Relaxed point defects in Rb4PbO4 (P-1)

Each is one defect in a periodic cell, named by the atoms that it adds and removes. Nearby atoms may have rearranged, and its site needn't be the most stable one. Unless it was free, the lattice is the bulk crystal's, which may come from another functional.

One interstitial H atom (HO24Pb6Rb24, charge +1), loosely relaxed in r2SCAN:
55
Lattice="-4.8854 2.7316 9.6898 -9.5707 -6.3174 0.0178 6.1275 -3.6264 9.7049" pbc="T T T"
O -3.89 -1.758 1.378
Pb -3.2 -3.415 2.45
O -4.893 -4.511 3.007
Rb -7.404 -5.963 3.288
O -1.893 -2.979 4
Rb -1.384 -0.324 4.562
Rb -6.134 -3.221 5.143
Rb 0.569 -3.241 5.182
O -8.486 -6.888 5.793
O -5.885 -0.445 5.792
Rb -9.702 -3.965 6.497
Rb -2.894 -4.045 6.462
O -5.4 -5.413 6.713
O -2.763 0.979 6.732
Pb -4.356 -0.253 7.127
Pb -7.088 -6.508 7.284
O -6.393 -8.217 8.281
O -3.809 -1.798 8.347
O -1.297 -5.194 8.55
Rb -7.905 -0.553 8.511
Rb -0.946 -0.555 8.535
O -5.447 1.151 8.523
Rb -3.694 -6.889 8.557
O -8.132 -5.216 8.563
Rb -5.774 -3.736 9.144
Rb 1.069 -3.718 9.075
Rb -12.471 -3.667 9.208
Rb -9.317 -3.489 10.347
Rb -2.546 -3.501 10.309
Rb 4.198 -3.472 10.401
O -2.918 -8.44 10.879
Rb -0.489 -6.655 10.907
Rb -7.342 -6.637 10.929
O -0.178 -2.046 10.855
O -6.981 -1.944 10.877
Rb -4.595 -0.28 10.938
O -1.822 0.951 11.08
O -4.529 -5.383 11.151
Pb -1.184 -0.733 12.137
Pb -3.904 -7.101 12.161
O -5.645 -8.117 12.733
O -2.909 -1.739 12.77
Rb -5.449 -3.23 12.934
Rb 1.393 -3.236 12.933
O 0.235 -0.382 13.615
O -2.513 -6.794 13.675
Rb -2.248 -4.066 14.209
Rb -9.052 -3.992 14.258
Rb -6.845 -6.763 14.828
O -6.536 -4.075 15.44
Rb -1.121 -1.232 15.936
O -3.442 -2.732 16.359
Pb -5.156 -3.764 16.962
H 0.84 -1.612 17.829
O -4.464 -5.448 18.002

One interstitial H atom (HO24Pb6Rb24, charge -1), relaxed in r2SCAN:
55
Lattice="-4.8854 2.7316 9.6898 -9.5707 -6.3174 0.0178 6.1275 -3.6264 9.7049" pbc="T T T"
O -3.828 -1.782 1.28
Pb -3.223 -3.33 2.621
O -4.939 -4.552 2.997
Rb -7.434 -5.922 3.251
O -1.412 -3.223 3.762
H -3.837 -2.143 4.195
Rb -1.501 -0.487 4.517
Rb 0.883 -3.178 5.129
Rb -6.154 -3.165 5.158
O -8.532 -6.768 5.758
O -5.991 -0.399 5.86
Rb -2.855 -3.923 6.33
Rb -9.782 -4.006 6.433
O -5.409 -5.4 6.705
O -2.731 0.872 6.662
Pb -4.46 -0.163 7.247
Pb -7.133 -6.442 7.264
O -6.496 -8.152 8.286
O -3.789 -1.866 8.256
Rb -3.704 -6.882 8.498
O -1.329 -5.183 8.514
Rb -1.023 -0.551 8.511
O -8.181 -5.166 8.554
Rb -7.884 -0.537 8.586
O -5.413 1.169 8.559
Rb -12.629 -3.734 9.135
Rb -5.835 -3.655 9.149
Rb 1.071 -3.734 9.081
Rb -2.585 -3.498 10.257
Rb 4.284 -3.513 10.278
Rb -9.423 -3.419 10.315
O -0.16 -2.039 10.83
O -2.882 -8.364 10.858
Rb -7.354 -6.656 10.888
Rb -0.431 -6.658 10.877
O -7.149 -1.967 10.932
Rb -4.711 -0.323 10.956
O -4.59 -5.401 11.062
O -1.84 0.946 11.107
Pb -3.935 -7.077 12.13
Pb -1.2 -0.763 12.122
O -5.647 -8.134 12.712
O -2.893 -1.852 12.665
Rb -5.489 -3.184 12.933
Rb 1.382 -3.322 12.964
O -2.571 -6.724 13.656
O 0.144 -0.393 13.666
Rb -9.073 -3.99 14.231
Rb -2.26 -4.034 14.261
Rb -6.913 -6.854 14.85
O -6.578 -4.147 15.436
Rb -0.904 -1.315 16.176
O -3.469 -2.703 16.375
Pb -5.185 -3.756 16.93
O -4.549 -5.46 17.957

One interstitial H atom (HO24Pb6Rb24, atomic moments summing to 0.8 μB), loosely relaxed in r2SCAN:
55
Lattice="-4.8854 2.7316 9.6898 -9.5707 -6.3174 0.0178 6.1275 -3.6264 9.7049" pbc="T T T"
Pb -3.351 -3.391 2.442
O -5.071 -4.596 2.915
Rb -7.444 -6.024 3.157
O -1.847 -2.822 4.37
Rb -1.209 -0.073 4.465
H -2.61 -2.318 4.727
Rb -6.243 -3.294 5.113
Rb 0.772 -3.204 5.203
O -8.405 -6.824 5.695
O -5.763 -0.58 5.659
Rb -9.768 -3.872 6.537
O -2.679 0.884 6.622
O -5.379 -5.422 6.745
Rb -2.973 -4.09 6.66
Pb -4.41 -0.162 7.178
Pb -7.109 -6.465 7.264
O 3.077 -1.856 8.28
O -3.786 -1.814 8.303
O -5.458 1.155 8.431
Rb -3.727 -6.978 8.532
O -8.177 -5.162 8.505
O -1.323 -5.232 8.542
Rb -7.881 -0.561 8.524
Rb -1.012 -0.574 8.485
Rb 0.998 -3.684 9.029
Rb -12.675 -3.713 9.091
Rb -5.826 -3.679 9.125
Rb 4.236 -3.542 10.243
Rb -9.432 -3.492 10.29
Rb -2.578 -3.501 10.287
Rb -4.665 -0.324 10.779
O -2.97 -8.412 10.9
Rb -0.567 -6.663 10.861
Rb -7.422 -6.625 10.856
O 2.141 -5.393 10.875
O -0.224 -2.043 10.862
O -4.588 -5.359 11.05
O -7.054 -1.99 10.954
O -1.894 0.921 11.014
Pb -3.996 -7.051 12.119
Pb -1.271 -0.74 12.119
O -5.761 -8.045 12.639
O -3.009 -1.772 12.678
Rb -5.454 -3.273 12.933
Rb 1.419 -3.293 12.866
O 0.083 -0.359 13.648
O -2.684 -6.706 13.693
Rb -9.074 -3.968 14.229
Rb -2.162 -4.001 14.202
Rb -6.97 -6.834 14.847
O -6.559 -4.126 15.432
Rb -0.945 -1.278 16.138
O -3.438 -2.753 16.354
Pb -5.167 -3.776 16.939
O -4.547 -5.461 18.005
